Relaxed structures from a DFT study of CHC adsorbed on Mo(110) precovered with 14.3 O per nm²

They can include metastable forms and reference structures, such as a clean host or a free molecule. Learned potentials proposed many of the starting structures, and made any amorphous part.

A slab (C2HMo64O16), relaxed in rev-vdW-DF2 with the first 32 atoms held:
83
Lattice="10.9074 0 0 -3.6358 10.2836 0 0 0 22.5" pbc="T T F"
Mo 0 0 6
Mo 2.727 0 6
Mo 5.454 0 6
Mo 8.181 0 6
Mo -0.909 2.571 6
Mo 1.818 2.571 6
Mo 4.545 2.571 6
Mo 7.272 2.571 6
Mo -1.818 5.142 6
Mo 0.909 5.142 6
Mo 3.636 5.142 6
Mo 6.363 5.142 6
Mo -2.727 7.713 6
Mo 0 7.713 6
Mo 2.727 7.713 6
Mo 5.454 7.713 6
Mo 0.909 1.285 8.226
Mo 3.636 1.285 8.226
Mo 6.363 1.285 8.226
Mo 9.089 1.285 8.226
Mo 0 3.856 8.226
Mo 2.727 3.856 8.226
Mo 5.454 3.856 8.226
Mo 8.181 3.856 8.226
Mo -0.909 6.427 8.226
Mo 1.818 6.427 8.226
Mo 4.545 6.427 8.226
Mo 7.272 6.427 8.226
Mo -1.818 8.998 8.226
Mo 0.909 8.998 8.226
Mo 3.636 8.998 8.226
Mo 6.363 8.998 8.226
Mo 4.499 2.631 10.376
Mo -1.744 5.122 10.444
Mo 0.97 5.136 10.433
Mo 6.429 5.132 10.428
Mo 3.679 5.154 10.429
Mo 2.719 0.003 10.536
Mo -0.85 2.528 10.472
Mo 1.854 2.538 10.469
Mo 7.399 2.516 10.459
Mo 0.008 7.707 10.47
Mo 2.708 7.726 10.461
Mo 5.443 7.692 10.463
Mo 8.179 7.691 10.453
Mo 4.567 10.242 10.507
Mo 7.259 10.273 10.512
Mo 5.47 0.012 10.571
O 5.862 1.896 11.719
Mo 0.364 3.85 12.636
Mo 3.055 3.823 12.631
Mo 5.819 3.824 12.576
Mo 8.583 3.814 12.636
Mo -0.782 6.327 12.701
Mo 4.669 6.292 12.685
Mo 7.403 6.288 12.69
Mo 1.938 6.353 12.704
Mo -1.921 8.812 12.692
Mo 6.255 8.817 12.701
Mo 0.812 8.865 12.775
Mo 3.539 8.901 12.858
Mo 3.111 1.141 12.95
Mo 8.521 1.142 13.017
Mo 0.389 1.239 12.956
Mo 5.821 1.032 13.6
O 4.378 2.642 13.701
O 1.705 2.654 13.743
O 7.225 2.66 13.669
O 9.948 2.632 13.75
O 1.722 0.137 13.94
O 9.952 0.131 13.932
O 5.995 5.313 13.863
O 0.566 5.422 13.899
O 3.282 5.402 13.881
O 8.752 5.389 13.893
O 4.915 7.848 13.906
O -0.605 7.922 13.916
O 7.59 7.919 13.892
O 2.117 7.896 13.974
O 4.311 0.014 14.241
C 3.654 10.1 14.485
C 7.074 0.766 15.346
H 7.42 1.295 16.228

A slab (C2HMo64O16), relaxed in rev-vdW-DF2 with the first 32 atoms held:
83
Lattice="10.9074 0 0 -3.6358 10.2836 0 0 0 22.5" pbc="T T F"
Mo 0 0 6
Mo 2.727 0 6
Mo 5.454 0 6
Mo 8.181 0 6
Mo -0.909 2.571 6
Mo 1.818 2.571 6
Mo 4.545 2.571 6
Mo 7.272 2.571 6
Mo -1.818 5.142 6
Mo 0.909 5.142 6
Mo 3.636 5.142 6
Mo 6.363 5.142 6
Mo -2.727 7.713 6
Mo 0 7.713 6
Mo 2.727 7.713 6
Mo 5.454 7.713 6
Mo 0.909 1.285 8.226
Mo 3.636 1.285 8.226
Mo 6.363 1.285 8.226
Mo 9.089 1.285 8.226
Mo 0 3.856 8.226
Mo 2.727 3.856 8.226
Mo 5.454 3.856 8.226
Mo 8.181 3.856 8.226
Mo -0.909 6.427 8.226
Mo 1.818 6.427 8.226
Mo 4.545 6.427 8.226
Mo 7.272 6.427 8.226
Mo -1.818 8.998 8.226
Mo 0.909 8.998 8.226
Mo 3.636 8.998 8.226
Mo 6.363 8.998 8.226
Mo -1.8 5.101 10.449
Mo 0.901 5.133 10.402
Mo 6.399 5.137 10.434
Mo 3.691 5.165 10.401
Mo -2.706 7.661 10.421
Mo 7.287 10.215 10.441
Mo 5.442 0.026 10.517
Mo -0.865 2.514 10.491
Mo 1.864 2.516 10.483
Mo 4.544 2.577 10.506
Mo 7.293 2.57 10.457
Mo 0.024 7.702 10.496
Mo 2.674 7.736 10.547
Mo 5.443 7.714 10.455
Mo -0.862 10.244 10.475
Mo 4.543 10.275 10.455
O 1.127 5.149 12.394
Mo 1.023 0.931 12.639
Mo -1.703 8.613 12.614
Mo 9.186 1.116 12.709
Mo 6.475 1.396 12.695
Mo 8.319 3.733 12.707
Mo 5.6 3.98 12.682
Mo 2.905 4.211 12.654
Mo 7.407 6.327 12.668
Mo 4.617 6.514 12.673
Mo 6.464 8.865 12.717
Mo 3.707 9.096 12.735
Mo 0.097 3.428 12.804
Mo -0.762 6.003 12.863
Mo 3.544 1.745 12.97
Mo 0.808 9.501 12.963
Mo 1.683 7.039 13.081
O 2.628 0.021 13.698
O 1.762 2.54 13.727
O -0.111 7.823 13.787
O 10.53 0.184 13.901
O 7.74 0.424 13.925
O 9.584 2.689 13.936
O 6.861 3.006 13.899
O 4.148 3.399 13.948
O 8.574 5.363 13.94
O 5.924 5.594 13.873
O 3.078 5.932 13.885
O 7.778 7.921 13.897
O 5.001 8.121 13.908
O 5.003 0.85 13.987
O 2.251 8.635 14.095
C 0.094 5.109 14.597
C 0.585 4.724 15.654
H 1.015 4.362 16.57

A slab (Mo64O16), relaxed in rev-vdW-DF2 with the first 32 atoms held:
80
Lattice="10.9074 0 0 -3.6358 10.2836 0 0 0 22.5" pbc="T T F"
Mo 0 0 6
Mo 2.727 0 6
Mo 5.454 0 6
Mo 8.181 0 6
Mo -0.909 2.571 6
Mo 1.818 2.571 6
Mo 4.545 2.571 6
Mo 7.272 2.571 6
Mo -1.818 5.142 6
Mo 0.909 5.142 6
Mo 3.636 5.142 6
Mo 6.363 5.142 6
Mo -2.727 7.713 6
Mo 0 7.713 6
Mo 2.727 7.713 6
Mo 5.454 7.713 6
Mo 0.909 1.285 8.226
Mo 3.636 1.285 8.226
Mo 6.363 1.285 8.226
Mo 9.089 1.285 8.226
Mo 0 3.856 8.226
Mo 2.727 3.856 8.226
Mo 5.454 3.856 8.226
Mo 8.181 3.856 8.226
Mo -0.909 6.427 8.226
Mo 1.818 6.427 8.226
Mo 4.545 6.427 8.226
Mo 7.272 6.427 8.226
Mo -1.818 8.998 8.226
Mo 0.909 8.998 8.226
Mo 3.636 8.998 8.226
Mo 6.363 8.998 8.226
Mo 7.398 2.537 10.442
Mo 4.497 2.614 10.389
Mo 0.964 5.152 10.435
Mo 4.581 10.245 10.444
Mo 5.468 0.019 10.545
Mo 10.905 -0.001 10.525
Mo -0.851 2.538 10.484
Mo 1.85 2.538 10.487
Mo -1.76 5.132 10.453
Mo 3.687 5.142 10.451
Mo 6.422 5.119 10.452
Mo 0.006 7.707 10.466
Mo 2.719 7.732 10.486
Mo 5.454 7.689 10.454
Mo 8.17 7.696 10.457
Mo -0.917 10.273 10.507
O 5.883 1.883 11.708
Mo 8.536 3.827 12.649
Mo 3.014 3.774 12.659
Mo 5.824 3.809 12.65
Mo 0.333 3.906 12.655
Mo -0.824 6.347 12.711
Mo 1.939 6.334 12.711
Mo 4.658 6.27 12.688
Mo 7.382 6.326 12.712
Mo -1.92 8.845 12.693
Mo 6.227 8.843 12.691
Mo 8.662 1.163 12.845
Mo 0.786 8.835 12.796
Mo 3.498 8.938 12.758
Mo 3.352 1.027 12.863
Mo 0.51 1.324 13.006
Mo 5.963 0.888 13.452
O 7.296 2.379 13.736
O 4.394 2.652 13.687
O 9.941 2.653 13.712
O 1.592 2.86 13.845
O 1.885 0.219 13.902
O 10.008 0.189 13.89
O 5.983 5.327 13.897
O 3.265 5.375 13.886
O 8.712 5.4 13.912
O 0.534 5.467 13.917
O -0.618 7.935 13.943
O 2.16 7.926 13.943
O 4.814 7.954 13.871
O 7.564 7.966 13.901
O 0.89 10.278 14.298
